Relaxed crystal structures

Ba3Y2F12 (P4/mbm), relaxed in r2SCAN:
{"group": "P4/mbm", "cell": {"a": 9.624, "c": 5.755}, "sites": [["Ba", "2a", 0, 0, 0], ["Ba", "4h", 0.1785, 0.6785, 0.5], ["Y", "4g", 0.3661, 0.8661, 0], ["F", "4f", 0, 0.5, 0.2332], ["F", "4g", 0.198, 0.698, 0], ["F", "16l", 0.0608, 0.2189, 0.2622]]}

LiBaYS3 (Cmcm), relaxed in r2SCAN:
{"group": "Cmcm", "cell": {"a": 4.094, "b": 13.512, "c": 10.293}, "sites": [["Ba", "4c", 0, 0.7447, 0.25], ["Y", "4a", 0, 0, 0], ["Li", "4c", 0, 0.4707, 0.25], ["S", "8f", 0, 0.3698, 0.0611], ["S", "4c", 0, 0.0659, 0.25]]}

Ba3Y2H12 (P4/mbm), relaxed in r2SCAN:
{"group": "P4/mbm", "cell": {"a": 9.488, "c": 5.803}, "sites": [["Ba", "2a", 0, 0, 0], ["Ba", "4h", 0.1741, 0.6741, 0.5], ["Y", "4g", 0.3808, 0.8808, 0], ["H", "4f", 0, 0.5, 0.2553], ["H", "4g", 0.1368, 0.6368, 0], ["H", "16l", 0.0758, 0.2196, 0.2538]]}

KBaYH6 (F-43m), relaxed in r2SCAN:
{"group": "F-43m", "cell": {"a": 8.714}, "sites": [["Y", "4a", 0, 0, 0], ["Ba", "4c", 0.25, 0.25, 0.25], ["K", "4d", 0.75, 0.75, 0.75], ["H", "24f", 0.2446, 0, 0]]}

Ba3Y2O5Cl2 (I4/mmm), relaxed in r2SCAN:
{"group": "I4/mmm", "cell": {"a": 4.421, "c": 24.932}, "sites": [["Ba", "2b", 0, 0, 0.5], ["Ba", "4e", 0, 0, 0.3383], ["Y", "4e", 0, 0, 0.0855], ["O", "2a", 0, 0, 0], ["O", "8g", 0, 0.5, 0.0968], ["Cl", "4e", 0, 0, 0.2053]]}

Ba4Y3H17 (R-3), relaxed in r2SCAN:
{"group": "R-3", "cell": {"a": 10.843, "c": 19.966}, "sites": [["Ba", "6c", 0, 0, 0.2341], ["Ba", "18f", 0.3621, 0.4639, 0.0819], ["Y", "18f", 0.2436, 0.0547, 0.0847], ["H", "18f", 0.1302, 0.1699, 0.1191], ["H", "18f", 0.2122, 0.9057, -0.0017], ["H", "18f", 0.2603, 0.0713, 0.1991], ["H", "18f", 0.2923, 0.8953, 0.1212], ["H", "18f", 0.4535, 0.0962, 0.0514], ["H", "6c", 0, 0, 0.362], ["H", "3a", 0, 0, 0], ["H", "3b", 0, 0, 0.5]]}

BaY2SiO3N2 (Fmmm), relaxed in PBE0:
{"group": "Fmmm", "cell": {"a": 9.575, "b": 9.263, "c": 10.729}, "sites": [["Ba", "8f", 0.25, 0.25, 0.25], ["Y", "8g", 0.3076, 0, 0], ["Y", "8h", 0, 0.1717, 0], ["Si", "8i", 0, 0, 0.2465], ["N", "16n", 0.1345, 0, 0.1422], ["O", "16m", 0, 0.1319, 0.3569], ["O", "8e", 0.25, 0.25, 0]]}

BaLaYSiO3N2 (Fmmm), relaxed in r2SCAN:
{"group": "Fmmm", "cell": {"a": 9.688, "b": 9.708, "c": 10.914}, "sites": [["Ba", "8f", 0.25, 0.25, 0.25], ["Y", "8g", 0.305, 0, 0], ["La", "8h", 0, 0.1765, 0], ["Si", "8i", 0, 0, 0.2444], ["N", "16n", 0.1373, 0, 0.1444], ["O", "16m", 0, 0.1266, 0.3515], ["O", "8e", 0.25, 0.25, 0]]}

BaLaYSiO3N2 (Fmmm), relaxed in r2SCAN:
{"group": "Fmmm", "cell": {"a": 10.07, "b": 9.384, "c": 10.807}, "sites": [["Ba", "8f", 0.25, 0.25, 0.25], ["La", "8g", 0.3111, 0, 0], ["Y", "8h", 0, 0.17, 0], ["Si", "8i", 0, 0, 0.2472], ["N", "16n", 0.1289, 0, 0.1447], ["O", "16m", 0, 0.1347, 0.3538], ["O", "8e", 0.25, 0.25, 0]]}

BaSrYAlO5 (Ima2), relaxed in PBE0:
{"group": "Ima2", "cell": {"a": 11.037, "b": 6.774, "c": 6.793}, "sites": [["Al", "4a", 0, 0, 0], ["Ba", "4a", 0, 0, 0.5013], ["Y", "4b", 0.25, 0.8221, 0.2013], ["Sr", "4b", 0.25, 0.1743, 0.8269], ["O", "4b", 0.25, 0.5373, 1.0068], ["O", "8c", 0.1126, 0.1134, 0.1425], ["O", "8c", 0.0996, 0.8513, 0.8571]]}

BaY2GeO3N2 (Fmmm), relaxed in PBE0:
{"group": "Fmmm", "cell": {"a": 9.556, "b": 9.299, "c": 11.1}, "sites": [["Ba", "8f", 0.25, 0.25, 0.25], ["Y", "8g", 0.3116, 0, 0], ["Y", "8h", 0, 0.1724, 0], ["Ge", "8i", 0, 0, 0.2453], ["N", "16n", 0.1404, 0, 0.1375], ["O", "16m", 0, 0.1368, 0.3647], ["O", "8e", 0.25, 0.25, 0]]}

Ba4Sr3Y5Al3SiO18N2 (Pm), relaxed in r2SCAN:
{"group": "Pm", "cell": {"a": 9.589, "b": 10.974, "c": 9.516, "beta": 90.12}, "sites": [["Ba", "2c", 0.25, 0.2468, 0.25], ["Ba", "2c", 0.7526, 0.2492, 0.2427], ["Ba", "2c", 0.2521, 0.2487, 0.7491], ["Ba", "2c", 0.7507, 0.2505, 0.7558], ["Y", "1a", 0.0012, 0, 0.1751], ["Y", "1a", 0.0022, 0, 0.8292], ["Y", "1a", 0.3117, 0, 0.0029], ["Y", "1a", 0.692, 0, 0.0018], ["Y", "1a", 0.498, 0, 0.6844], ["Y", "1a", 0.8205, 0, 0.4998], ["Sr", "1a", 0.5011, 0, 0.3233], ["Sr", "1a", 0.1791, 0, 0.5013], ["Y", "1b", 0.1895, 0.5, 0.0031], ["Y", "1b", 0.6874, 0.5, 0.5063], ["Y", "1b", 0.507, 0.5, 0.1824], ["Y", "1b", 0.0058, 0.5, 0.6829], ["Sr", "1b", 0.8251, 0.5, 0.0011], ["Sr", "1b", 0.3261, 0.5, 0.5002], ["Sr", "1b", 0.5039, 0.5, 0.8247], ["Sr", "1b", 0.0019, 0.5, 0.323], ["Si", "2c", 0.005, 0.243, -0.005], ["Al", "2c", 0.513, 0.2498, 0.4973], ["Al", "2c", 0.4955, 0.2494, -0.002], ["Al", "2c", -0.0083, 0.2474, 0.5048], ["N", "2c", 0.1399, 0.1429, -0.0057], ["N", "2c", 0.8649, 0.1449, -0.0031], ["O", "2c", 0.0114, 0.3498, 0.1235], ["O", "2c", 0.0062, 0.3492, 0.8628], ["O", "2c", 0.6506, 0.141, 0.5014], ["O", "2c", 0.377, 0.1437, 0.5133], ["O", "2c", 0.5228, 0.363, 0.6261], ["O", "2c", 0.5047, 0.3512, 0.3516], ["O", "2c", 0.4977, 0.1358, 0.1256], ["O", "2c", 0.5, 0.1462, 0.8532], ["O", "2c", 0.6271, 0.3602, 0.0113], ["O", "2c", 0.358, 0.3579, 0.0024], ["O", "2c", 0.9854, 0.1356, 0.6395], ["O", "2c", 0.9908, 0.1421, 0.3637], ["O", "2c", 0.1282, 0.3545, 0.5139], ["O", "2c", 0.8579, 0.3579, 0.505], ["O", "1a", 0.2379, 0, 0.2405], ["O", "1a", 0.762, 0, 0.2484], ["O", "1a", 0.2599, 0, 0.7585], ["O", "1a", 0.7369, 0, 0.7511], ["O", "1b", 0.2629, 0.5, 0.2353], ["O", "1b", 0.7756, 0.5, 0.7397], ["O", "1b", 0.7377, 0.5, 0.2648], ["O", "1b", 0.2326, 0.5, 0.7654]]}

Ba8Sr8Y8Al5Si3O37N3 (P1), relaxed in r2SCAN:
{"group": "P1", "cell": {"a": 9.667, "b": 10.978, "c": 9.595, "alpha": 90.02, "beta": 89.93, "gamma": 89.83}, "sites": [["Ba", "1a", 0.25, 0.248, 0.25], ["Ba", "1a", 0.2462, 0.7506, 0.2502], ["Ba", "1a", 0.7502, 0.2492, 0.2469], ["Ba", "1a", 0.7465, 0.7475, 0.2479], ["Ba", "1a", 0.2492, 0.247, 0.7549], ["Ba", "1a", 0.2424, 0.7488, 0.7517], ["Ba", "1a", 0.7512, 0.2462, 0.7591], ["Ba", "1a", 0.7472, 0.7461, 0.7522], ["Y", "1a", 0.0041, 0.0044, 0.1819], ["Y", "1a", 0.0024, 0.0021, 0.8271], ["Y", "1a", 0.3068, -0.0004, 0.0027], ["Y", "1a", 0.6867, 0.0034, 0.0062], ["Y", "1a", 0.4975, -0.012, 0.6904], ["Y", "1a", 0.1892, 0.4967, 0.0068], ["Y", "1a", 0.6933, 0.4996, 0.5052], ["Y", "1a", 0.0078, 0.4951, 0.6861], ["Sr", "1a", 0.4979, -0.0051, 0.3226], ["Sr", "1a", 0.1758, -0.0012, 0.5041], ["Sr", "1a", 0.822, -0.0016, 0.5035], ["Sr", "1a", 0.5028, 0.4994, 0.1794], ["Sr", "1a", 0.8207, 0.4976, 0.0015], ["Sr", "1a", 0.3211, 0.4998, 0.5], ["Sr", "1a", 0.5015, 0.4979, 0.8262], ["Sr", "1a", 0, 0.4981, 0.3245], ["Si", "1a", 0.0042, 0.2414, 0.9983], ["Si", "1a", -0.0003, 0.7528, 0.9968], ["Si", "1a", 0.5032, 0.2469, 0.5094], ["Al", "1a", 0.5015, 0.7489, 0.5033], ["Al", "1a", 0.4956, 0.2459, 0.9992], ["Al", "1a", 0.4922, 0.7491, 0.9924], ["Al", "1a", 0.9953, 0.2469, 0.5077], ["Al", "1a", 0.9925, 0.7511, 0.5065], ["N", "1a", 0.1413, 0.1442, 0.9996], ["N", "1a", 0.1213, 0.8629, 0.9964], ["N", "1a", 0.8702, 0.1377, 0.9999], ["O", "1a", 0.8552, 0.8373, 0.9962], ["O", "1a", 0.0059, 0.3483, 0.1241], ["O", "1a", 0.0028, 0.652, 0.1261], ["O", "1a", 0.0033, 0.3464, 0.8659], ["O", "1a", 0, 0.6495, 0.8666], ["O", "1a", 0.6304, 0.1485, 0.5103], ["O", "1a", 0.6291, 0.8623, 0.5196], ["O", "1a", 0.37, 0.1545, 0.5078], ["O", "1a", 0.3625, 0.8524, 0.5206], ["O", "1a", 0.5052, 0.339, 0.6433], ["O", "1a", 0.5191, 0.6244, 0.6189], ["O", "1a", 0.5068, 0.3452, 0.3809], ["O", "1a", 0.4969, 0.6649, 0.3488], ["O", "1a", 0.5022, 0.1455, 0.1401], ["O", "1a", 0.4964, 0.8721, 0.1096], ["O", "1a", 0.4966, 0.1274, 0.8704], ["O", "1a", 0.4915, 0.8393, 0.8393], ["O", "1a", 0.6332, 0.3492, -0.0058], ["O", "1a", 0.629, 0.6447, -0.0001], ["O", "1a", 0.3576, 0.3539, 0.998], ["O", "1a", 0.3511, 0.6454, 1.0009], ["O", "1a", 0.9967, 0.139, 0.6456], ["O", "1a", 0.994, 0.8577, 0.6463], ["O", "1a", 1.0005, 0.1476, 0.3618], ["O", "1a", 0.9998, 0.8528, 0.363], ["O", "1a", 0.1257, 0.3574, 0.5218], ["O", "1a", 0.1209, 0.6375, 0.5198], ["O", "1a", 0.8561, 0.3514, 0.5081], ["O", "1a", 0.8509, 0.6487, 0.5024], ["O", "1a", 0.2403, -0.0016, 0.2404], ["O", "1a", 0.7616, -0.0058, 0.2333], ["O", "1a", 0.257, -0.0004, 0.7618], ["O", "1a", 0.738, -0.0048, 0.7726], ["O", "1a", 0.2444, 0.4968, 0.2372], ["O", "1a", 0.7745, 0.4966, 0.7354], ["O", "1a", 0.7468, 0.497, 0.2728], ["O", "1a", 0.2288, 0.4985, 0.7692]]}

BaY2AlO4N (I4/mcm), relaxed in PBE0:
{"group": "I4/mcm", "cell": {"a": 6.644, "c": 11.091}, "sites": [["Ba", "4a", 0, 0, 0.25], ["Al", "4b", 0, 0.5, 0.25], ["N", "4c", 0, 0, 0], ["Y", "8h", 0.311, 0.811, 0], ["O", "16l", 0.136, 0.636, 0.1411]]}

Ba8Sr7Y9Al8O39N (Pm), relaxed in PBE0:
{"group": "Pm", "cell": {"a": 9.553, "b": 11.038, "c": 9.609, "beta": 89.88}, "sites": [["Ba", "2c", 0.25, 0.2515, 0.25], ["Ba", "2c", 0.7503, 0.2504, 0.2459], ["Ba", "2c", 0.2503, 0.2479, 0.7447], ["Ba", "2c", 0.7504, 0.2496, 0.7465], ["Y", "1a", 0.005, 0, 0.1864], ["Y", "1a", 0.314, 0, 0.0289], ["Y", "1a", 0.1901, 0, 0.4993], ["Y", "1a", 0.5061, 0, 0.6894], ["Y", "1a", 0.6888, 0, 0.006], ["Y", "1b", 0.1901, 0.5, 0.0067], ["Y", "1b", 0.6881, 0.5, 0.5065], ["Y", "1b", 0.5099, 0.5, 0.1845], ["Y", "1b", 0.011, 0.5, 0.6848], ["Sr", "1a", 0.0051, 0, 0.8187], ["Sr", "1a", 0.5029, 0, 0.3251], ["Sr", "1a", 0.8244, 0, 0.4988], ["Sr", "1b", 0.8264, 0.5, -0.0041], ["Sr", "1b", 0.3253, 0.5, 0.4973], ["Sr", "1b", 0.5003, 0.5, 0.8213], ["Sr", "1b", 0.0009, 0.5, 0.3208], ["Al", "2c", 0.0056, 0.2487, -0.0063], ["Al", "2c", 0.5, 0.2501, 0.4963], ["Al", "2c", 0.4964, 0.2497, -0.0062], ["Al", "2c", -0.0027, 0.2502, 0.495], ["N", "1a", 0.2374, 0, 0.2467], ["O", "2c", 0.1412, 0.1392, -0.0042], ["O", "2c", 0.8637, 0.1451, 0.005], ["O", "2c", 0.018, 0.3609, 0.1222], ["O", "2c", 0.0012, 0.3489, 0.8492], ["O", "2c", 0.6281, 0.1382, 0.5129], ["O", "2c", 0.3533, 0.1507, 0.4983], ["O", "2c", 0.5134, 0.3632, 0.6233], ["O", "2c", 0.5042, 0.349, 0.3498], ["O", "2c", 0.5013, 0.1327, 0.1174], ["O", "2c", 0.5011, 0.1512, 0.8484], ["O", "2c", 0.6295, 0.3585, 0.0105], ["O", "2c", 0.3551, 0.3532, -0.0016], ["O", "2c", 0.0121, 0.138, 0.6224], ["O", "2c", -0.0027, 0.1506, 0.3494], ["O", "2c", 0.1261, 0.3626, 0.5084], ["O", "2c", 0.8516, 0.3503, 0.4978], ["O", "1a", 0.7608, 0, 0.2319], ["O", "1a", 0.2709, 0, 0.7302], ["O", "1a", 0.7348, 0, 0.772], ["O", "1b", 0.273, 0.5, 0.2313], ["O", "1b", 0.7706, 0.5, 0.7308], ["O", "1b", 0.7353, 0.5, 0.2649], ["O", "1b", 0.2333, 0.5, 0.7664]]}

Ba4Sr4Y4Al3SiO17N2F (Pm), relaxed in r2SCAN:
{"group": "Pm", "cell": {"a": 9.618, "b": 11.001, "c": 9.586, "beta": 90.15}, "sites": [["Ba", "2c", 0.25, 0.241, 0.25], ["Ba", "2c", 0.7465, 0.2428, 0.2444], ["Ba", "2c", 0.2496, 0.2468, 0.748], ["Ba", "2c", 0.7492, 0.2502, 0.7566], ["Y", "1a", -0.002, 0, 0.1753], ["Y", "1a", 0.0039, 0, 0.8307], ["Y", "1a", 0.311, 0, 0.002], ["Y", "1a", 0.6908, 0, -0.0023], ["Y", "1a", 0.4939, 0, 0.685], ["Y", "1a", 0.8189, 0, 0.5066], ["Sr", "1a", 0.499, 0, 0.3242], ["Sr", "1a", 0.176, 0, 0.5029], ["Y", "1b", 0.1808, 0.5, 0.9819], ["Y", "1b", -0.0098, 0.5, 0.6768], ["Sr", "1b", 0.6718, 0.5, 0.5096], ["Sr", "1b", 0.4994, 0.5, 0.1747], ["Sr", "1b", 0.8242, 0.5, 0.9972], ["Sr", "1b", 0.327, 0.5, 0.5121], ["Sr", "1b", 0.5055, 0.5, 0.8285], ["Sr", "1b", 0.0027, 0.5, 0.3276], ["Si", "2c", 0.0036, 0.2431, 0.9977], ["Al", "2c", 0.5071, 0.2469, 0.5049], ["Al", "2c", 0.4916, 0.249, 0.9966], ["Al", "2c", 0.9954, 0.2461, 0.5028], ["N", "2c", 0.1376, 0.1423, 0.997], ["N", "2c", 0.8636, 0.1449, 0.9986], ["O", "2c", 0.0103, 0.3503, 0.1255], ["O", "2c", 0.0066, 0.3502, 0.8665], ["O", "2c", 0.6496, 0.1417, 0.5057], ["O", "2c", 0.3762, 0.1365, 0.5176], ["O", "2c", 0.5033, 0.3527, 0.6415], ["O", "2c", 0.5005, 0.3459, 0.3609], ["O", "2c", 0.4912, 0.1382, 0.1275], ["O", "2c", 0.4962, 0.1409, 0.8575], ["O", "2c", 0.6294, 0.3535, 0.0046], ["O", "2c", 0.3517, 0.3583, 0.9997], ["O", "2c", 0.9875, 0.1359, 0.6392], ["O", "2c", 0.9853, 0.14, 0.3639], ["O", "2c", 0.1376, 0.3481, 0.5006], ["O", "2c", 0.8692, 0.3608, 0.51], ["O", "1a", 0.2352, 0, 0.2424], ["O", "1a", 0.7556, 0, 0.2455], ["O", "1a", 0.2536, 0, 0.7619], ["O", "1a", 0.7386, 0, 0.7512], ["F", "1b", 0.2454, 0.5, 0.2396], ["O", "1b", 0.7752, 0.5, 0.7519], ["F", "1b", 0.7549, 0.5, 0.2525], ["O", "1b", 0.2223, 0.5, 0.7598]]}

Ba4Sr4Y4Al3SiO17N2F (Cm), relaxed in r2SCAN:
{"group": "Cm", "cell": {"a": 19.135, "b": 19.273, "c": 7.302, "beta": 131.14}, "sites": [["Ba", "4b", 0.248, 0.125, 0.492], ["Ba", "4b", 0.0032, 0.1246, 0.5002], ["Ba", "4b", 0.2535, 0.3771, 0.5005], ["Ba", "4b", 0.0026, 0.3754, 0.5069], ["Y", "2a", 0.0843, 0, 0.002], ["Y", "2a", 0.9125, 0, 0.0023], ["Y", "4b", 0, 0.1533, -0.0022], ["Y", "4b", 0.1627, 0.2481, 0.0033], ["Y", "4b", 0.7516, 0.0911, -0.0013], ["Sr", "4b", 0.8402, 0.2445, -0.0002], ["Sr", "4b", 0.2458, 0.088, -0.0024], ["Sr", "4b", 0.0055, 0.3353, -0.0011], ["Sr", "2a", 0.589, 0, 0.0035], ["Sr", "2a", 0.4148, 0, -0.0022], ["Si", "2a", 0.1215, 0, 0.4862], ["Si", "2a", 0.8808, 0, 0.5136], ["Al", "2a", 0.3717, 0, 0.4929], ["Al", "2a", 0.6288, 0, 0.5067], ["Al", "4b", 0.1285, 0.2527, 0.5013], ["Al", "4b", 0.3788, 0.255, 0.501], ["N", "4b", 0.0729, 0.0685, 0.2875], ["N", "4b", 0.9308, 0.0682, 0.7133], ["O", "4b", 0.5741, 0.069, 0.2979], ["O", "4b", 0.4234, 0.0698, 0.6994], ["O", "4b", 0.3173, 0.1867, 0.2892], ["O", "4b", 0.1794, 0.1895, 0.7312], ["O", "4b", 0.3213, 0.3216, 0.2759], ["O", "4b", 0.1793, 0.3247, 0.7068], ["O", "4b", 0.1503, 0.249, 0.2973], ["O", "4b", 1.0029, 0.2493, 0.7053], ["O", "4b", 0.0076, 0.2493, 0.2814], ["O", "4b", 0.8705, 0.2383, 0.7251], ["O", "2a", 0.2471, 0, 0.2783], ["O", "2a", 0.3925, 0, 0.2915], ["O", "2a", 0.1052, 0, 0.6911], ["O", "2a", 0.2383, 0, 0.6935], ["O", "2a", 0.8883, 0, 0.2925], ["O", "2a", 0.7632, 0, 0.3011], ["O", "2a", 0.7524, 0, 0.7244], ["O", "2a", 0.6235, 0, 0.7396], ["O", "4b", 0.1208, 0.129, 0.0039], ["O", "4b", 0.8733, 0.1155, 0.0034], ["O", "4b", 0.1357, 0.3683, -0.0042], ["F", "4b", 0.8745, 0.3737, -0.0024]]}

Ba4Sr4Y4Al3SiO17N2F (P1), relaxed in r2SCAN:
{"group": "P1", "cell": {"a": 13.575, "b": 13.581, "c": 7.326, "alpha": 117.64, "beta": 117.87, "gamma": 90.24}, "sites": [["Ba", "1a", 0.123, 0.373, 0.492], ["Ba", "1a", 0.3732, 0.122, 0.4904], ["Ba", "1a", 0.879, 0.124, 0.5009], ["Ba", "1a", 0.1264, 0.878, 0.497], ["Ba", "1a", 0.8752, 0.6262, 0.4981], ["Ba", "1a", 0.6316, 0.8743, 0.5017], ["Ba", "1a", 0.6284, 0.3778, 0.5077], ["Ba", "1a", 0.3799, 0.6267, 0.5078], ["Y", "1a", 0.0852, 0.0859, 0.0081], ["Y", "1a", 0.91, 0.9109, 0.0148], ["Y", "1a", 0.8468, 0.1497, 0.9984], ["Y", "1a", 0.1545, 0.8437, 0.0032], ["Y", "1a", 0.9139, 0.4084, 0.0002], ["Y", "1a", 0.4118, 0.9119, 0.0001], ["Y", "1a", 0.6647, 0.8431, 0.0034], ["Y", "1a", 0.8436, 0.663, 0.0032], ["Sr", "1a", 0.5952, 0.0837, -0.0013], ["Sr", "1a", 0.084, 0.5938, -0.0037], ["Sr", "1a", 0.1579, 0.3327, 0.9965], ["Sr", "1a", 0.3331, 0.1566, 0.9964], ["Sr", "1a", 0.6703, 0.3386, 0.9977], ["Sr", "1a", 0.3415, 0.6689, 0.9975], ["Sr", "1a", 0.5901, 0.5877, 0.0042], ["Sr", "1a", 0.4151, 0.4134, 0.9973], ["Si", "1a", 0.1215, 0.1214, 0.4862], ["Si", "1a", 0.8786, 0.8765, 0.5032], ["Al", "1a", 0.372, 0.371, 0.4927], ["Al", "1a", 0.6291, 0.6275, 0.5063], ["Al", "1a", 0.8759, 0.3791, 0.5007], ["Al", "1a", 0.38, 0.8757, 0.4989], ["Al", "1a", 0.1248, 0.6331, 0.4989], ["Al", "1a", 0.633, 0.1223, 0.4995], ["N", "1a", 0.0049, 0.1446, 0.2944], ["N", "1a", 0.1373, 0.0032, 0.2784], ["N", "1a", 0.8718, 0.9941, 0.7266], ["N", "1a", 0.8826, 0.8798, 0.275], ["O", "1a", 0.9974, 0.8536, 0.6916], ["O", "1a", 0.5041, 0.6413, 0.2976], ["O", "1a", 0.6423, 0.5028, 0.2969], ["O", "1a", 0.3545, 0.4927, 0.6994], ["O", "1a", 0.4933, 0.3515, 0.6977], ["O", "1a", 0.1296, 0.5025, 0.2864], ["O", "1a", 0.5017, 0.1262, 0.2842], ["O", "1a", 0.99, 0.3675, 0.7323], ["O", "1a", 0.367, 0.9897, 0.7271], ["O", "1a", 1.0019, 0.646, 0.2786], ["O", "1a", 0.6447, 0.9988, 0.2789], ["O", "1a", 0.8554, 0.5029, 0.7058], ["O", "1a", 0.5019, 0.8537, 0.7044], ["O", "1a", 0.9016, 0.3975, 0.2972], ["O", "1a", 0.3961, 0.9002, 0.2914], ["O", "1a", 0.7527, 0.2507, 0.7032], ["O", "1a", 0.2537, 0.7523, 0.7013], ["O", "1a", 0.7576, 0.2556, 0.2806], ["O", "1a", 0.2532, 0.7606, 0.2739], ["O", "1a", 0.631, 0.1075, 0.7228], ["O", "1a", 0.1105, 0.6323, 0.7237], ["O", "1a", 0.2466, 0.247, 0.2787], ["O", "1a", 0.3925, 0.3915, 0.2912], ["O", "1a", 0.1079, 0.1054, 0.6927], ["O", "1a", 0.2402, 0.2363, 0.6914], ["O", "1a", 0.764, 0.7575, 0.3201], ["O", "1a", 0.7521, 0.7502, 0.7187], ["O", "1a", 0.625, 0.6237, 0.742], ["O", "1a", 0.9925, 0.2471, 0.0035], ["O", "1a", 0.2416, 0.9896, -0.0037], ["O", "1a", 0.7554, 0.9903, -0.0019], ["O", "1a", 0.9935, 0.7575, 0.9915], ["O", "1a", 0.7684, 0.5024, 0.9957], ["O", "1a", 0.5046, 0.767, 0.997], ["F", "1a", 0.5005, 0.2468, 0.9965], ["F", "1a", 0.2484, 0.5006, 0.9976]]}
